Relaxed structures: P63/mmc Ti(0001) on Fm-3m LiI(100)

12 cells of Ti(0001) on 5 of LiI(100), with [11-20] along [001]; the film is strained by +1.9% and −2.0% in the plane and +0.0% along its normal. The learned potential PET-MAD placed the film on the substrate, for up to three pairs of terminations. DFT then relaxed up to 6 Å on each side of the interface, with the rest of the substrate held and the rest of the film rigid, and the same atoms of each slab alone.

The interface (I35Li35Ti60), relaxed in r2SCAN+rVV10:
130
Lattice="4.2215 4.2215 0 -12.6645 8.443 0 0 0 43.2" pbc="T T F"
I -2.106 2.107 6.847
I -6.327 6.328 6.847
I -2.106 6.328 6.847
I -10.549 10.55 6.847
I -6.327 10.55 6.847
Li -4.216 4.223 7.112
Li 0.005 4.223 7.112
Li -12.659 8.444 7.112
Li -8.438 8.444 7.112
Li -4.216 8.444 7.112
Li -2.097 2.118 9.775
Li -6.319 6.339 9.775
Li -2.097 6.339 9.775
Li -10.54 10.561 9.775
Li -6.319 10.561 9.775
I -4.218 4.219 9.907
I 0.003 4.219 9.907
I -12.661 8.441 9.907
I -8.44 8.441 9.907
I -4.218 8.441 9.907
Li 0 0 12.825
I -2.111 2.111 12.825
I 2.111 2.111 12.825
Li -4.221 4.221 12.825
Li 0 4.221 12.825
I -6.332 6.332 12.825
I -2.111 6.332 12.825
Li -8.443 8.443 12.825
Li -4.221 8.443 12.825
I -6.332 10.554 12.825
I 0 0 15.81
Li -2.111 2.111 15.81
Li 2.111 2.111 15.81
I -4.221 4.221 15.81
I 0 4.221 15.81
Li -6.332 6.332 15.81
Li -2.111 6.332 15.81
I -8.443 8.443 15.81
I -4.221 8.443 15.81
Li -6.332 10.554 15.81
Li 0 0 18.795
I -2.111 2.111 18.795
I 2.111 2.111 18.795
Li -4.221 4.221 18.795
Li 0 4.221 18.795
I -6.332 6.332 18.795
I -2.111 6.332 18.795
Li -8.443 8.443 18.795
Li -4.221 8.443 18.795
I -6.332 10.554 18.795
Li 1.974 1.983 21.673
I -4.186 4.252 21.684
Li -6.288 6.339 21.681
Li -2.117 6.377 21.688
I -4.199 8.491 21.687
Li -2.113 2.143 21.762
I 4.098 4.102 21.836
I 0.034 4.204 21.82
I -8.461 8.48 21.828
Li -6.307 10.564 21.77
I -2.06 6.593 24.639
Li -4.175 4.408 24.695
Li 0.097 4.591 24.696
I -6.038 6.427 24.708
Li -8.072 8.542 24.726
Li -3.933 8.595 24.662
I -2.208 2.568 24.891
I -5.928 10.467 24.862
Li -9.007 11.894 24.851
I 1.332 1.417 25.039
Ti -4.041 6.611 27.121
Ti -0.407 3.125 27.227
Ti -6.137 4.508 27.167
Ti -9.609 8.09 27.204
Ti 1.61 5.137 27.296
Ti -1.128 5.849 27.32
Ti -6.908 7.301 27.35
Ti -7.575 10.136 27.343
Ti 2.475 2.489 27.361
Ti -12.441 8.649 27.446
Ti -4.656 9.447 27.427
Ti -3.221 3.79 27.461
Ti -2.46 7.127 29.411
Ti -1.034 1.568 29.468
Ti 1.1 3.593 29.544
Ti -4.548 5.042 29.461
Ti -5.241 7.818 29.495
Ti -8.052 8.522 29.545
Ti -10.8 9.271 29.509
Ti -5.928 10.73 29.482
Ti -1.636 4.326 29.56
Ti -7.281 5.705 29.567
Ti 0.386 6.416 29.554
Ti -8.746 11.358 29.643
Ti 0.23 0.283 31.851
Ti 2.34 2.394 31.851
Ti -0.474 3.098 31.851
Ti -3.288 3.801 31.851
Ti -6.103 4.505 31.851
Ti 1.637 5.208 31.851
Ti -1.177 5.912 31.851
Ti -3.992 6.615 31.851
Ti -6.806 7.319 31.851
Ti -9.621 8.023 31.851
Ti -4.696 9.43 31.851
Ti -7.51 10.133 31.851
Ti -0.999 1.507 34.209
Ti 1.112 3.618 34.209
Ti -1.702 4.321 34.209
Ti -4.517 5.025 34.209
Ti -7.331 5.728 34.209
Ti 0.408 6.432 34.209
Ti -2.406 7.135 34.209
Ti -5.22 7.839 34.209
Ti -8.035 8.543 34.209
Ti -10.849 9.246 34.209
Ti -5.924 10.653 34.209
Ti -8.738 11.357 34.209
Ti 0.206 0.294 36.379
Ti 2.317 2.405 36.379
Ti -0.498 3.108 36.379
Ti -3.312 3.812 36.379
Ti -6.126 4.516 36.379
Ti 1.613 5.219 36.379
Ti -1.201 5.923 36.379
Ti -4.015 6.626 36.379
Ti -6.83 7.33 36.379
Ti -9.644 8.034 36.379
Ti -4.719 9.441 36.379
Ti -7.533 10.144 36.379

The strained slab of P63/mmc Ti(0001) alone (Ti60), relaxed in r2SCAN+rVV10:
60
Lattice="4.2215 4.2215 0 -12.6645 8.443 0 0 0 22.4" pbc="T T F"
Ti 0.21 0.322 6.692
Ti 2.321 2.433 6.692
Ti -0.494 3.137 6.692
Ti -3.308 3.84 6.692
Ti -6.123 4.544 6.692
Ti 1.617 5.248 6.692
Ti -1.197 5.951 6.692
Ti -4.012 6.655 6.692
Ti -6.826 7.359 6.692
Ti -9.64 8.062 6.692
Ti -4.715 9.469 6.692
Ti -7.53 10.173 6.692
Ti -1.01 1.542 8.839
Ti 1.101 3.652 8.839
Ti -1.713 4.356 8.84
Ti -4.528 5.06 8.839
Ti -7.342 5.763 8.84
Ti 0.397 6.467 8.839
Ti -2.417 7.17 8.84
Ti -5.231 7.874 8.839
Ti -8.046 8.578 8.839
Ti -10.86 9.281 8.839
Ti -5.935 10.688 8.839
Ti -8.749 11.392 8.839
Ti 0.223 0.309 11.198
Ti 2.333 2.419 11.198
Ti -0.481 3.123 11.198
Ti -3.295 3.827 11.198
Ti -6.11 4.53 11.198
Ti 1.63 5.234 11.198
Ti -1.184 5.937 11.198
Ti -3.999 6.641 11.198
Ti -6.813 7.345 11.198
Ti -9.628 8.048 11.198
Ti -4.702 9.455 11.198
Ti -7.517 10.159 11.198
Ti -1.006 1.532 13.556
Ti 1.105 3.643 13.556
Ti -1.71 4.347 13.556
Ti -4.524 5.05 13.556
Ti -7.338 5.754 13.556
Ti 0.401 6.457 13.556
Ti -2.413 7.161 13.556
Ti -5.227 7.865 13.556
Ti -8.042 8.568 13.556
Ti -10.856 9.272 13.556
Ti -5.931 10.679 13.556
Ti -8.745 11.383 13.556
Ti 0.199 0.32 15.725
Ti 2.31 2.43 15.725
Ti -0.504 3.134 15.725
Ti -3.319 3.838 15.725
Ti -6.133 4.541 15.725
Ti 1.606 5.245 15.725
Ti -1.208 5.948 15.725
Ti -4.022 6.652 15.725
Ti -6.837 7.356 15.725
Ti -9.651 8.059 15.725
Ti -4.726 9.466 15.725
Ti -7.54 10.17 15.725
